Relaxed point defects in YCo2Ga (Pmma)

Each is one defect in a periodic cell, named by the atoms that it adds and removes. Nearby atoms may have rearranged, and its site needn't be the most stable one. Unless it was free, the lattice is the bulk crystal's, which may come from another functional.

One interstitial H atom (Co32Ga16HY16, net moment 1.5 μB), relaxed in r2SCAN with the lattice free:
65
Lattice="-0.0187 -7.9054 -13.6577 4.8861 0 -13.6504 0.0374 0 27.3154" pbc="T T T"
Co 4.87 -3.982 -20.502
Y 3.687 -5.962 -18.359
Ga 3.633 -3.972 -15.966
Co 3.717 -5.93 -14.307
Co 4.882 -3.943 -13.676
H 4.882 -2.086 -13.676
Co 4.882 -0.049 -13.676
Co 1.14 -5.964 -13.052
Y 3.716 -2.001 -11.603
Y 3.629 -5.935 -11.532
Ga 3.676 -3.962 -9.13
Ga 3.676 -0.028 -9.133
Y 1.173 -5.932 -9.001
Co 3.605 -5.942 -7.49
Co 3.731 -1.994 -7.483
Co 2.439 -3.955 -6.851
Co 2.439 -0.033 -6.851
Co 4.894 -0.007 -6.85
Co 4.894 -3.982 -6.85
Co 1.273 -5.942 -6.211
Co 1.148 -1.994 -6.219
Y 3.705 -5.932 -4.7
Y 3.612 -1.995 -4.696
Ga 1.202 -3.962 -4.571
Ga 3.655 -3.972 -2.275
Ga 3.653 -0.016 -2.276
Y 1.249 -5.935 -2.169
Y 1.162 -2.001 -2.098
Co 3.738 -5.964 -0.649
Co 3.616 -1.993 -0.647
Co 2.462 -3.987 -0.006
Co 4.901 -3.962 -0.018
Co 2.458 -0.001 -0.008
Co 4.901 -0.023 -0.018
Co 1.162 -5.93 0.605
Co 1.46 -1.987 0.83
Y 3.646 -5.957 2.129
Y 3.763 -1.993 2.178
Ga 1.245 -3.972 2.265
Ga 1.241 -0.014 2.267
Ga 3.677 -3.981 4.546
Ga 3.677 -0.007 4.545
Y 1.267 -1.995 4.638
Y 1.191 -5.962 4.658
Co 3.625 -5.953 6.166
Co 3.74 -1.994 6.159
Co 2.458 -3.958 6.807
Co 2.458 -0.031 6.807
Co 4.907 -0.007 6.814
Co 1.291 -5.953 7.448
Co 1.175 -1.994 7.455
Y 3.649 -1.995 8.976
Ga 1.239 -3.981 9.068
Ga 1.239 -0.007 9.069
Ga 3.674 -0.014 11.347
Y 1.153 -1.993 11.436
Y 1.27 -5.957 11.485
Co 3.456 -1.987 12.784
Co 2.454 -3.987 13.621
Co 2.458 -0.001 13.623
Co 1.3 -1.993 14.261
Ga 1.26 -3.972 15.889
Ga 1.263 -0.016 15.89
Y 1.304 -1.995 18.31
Ga 1.239 -0.028 22.747
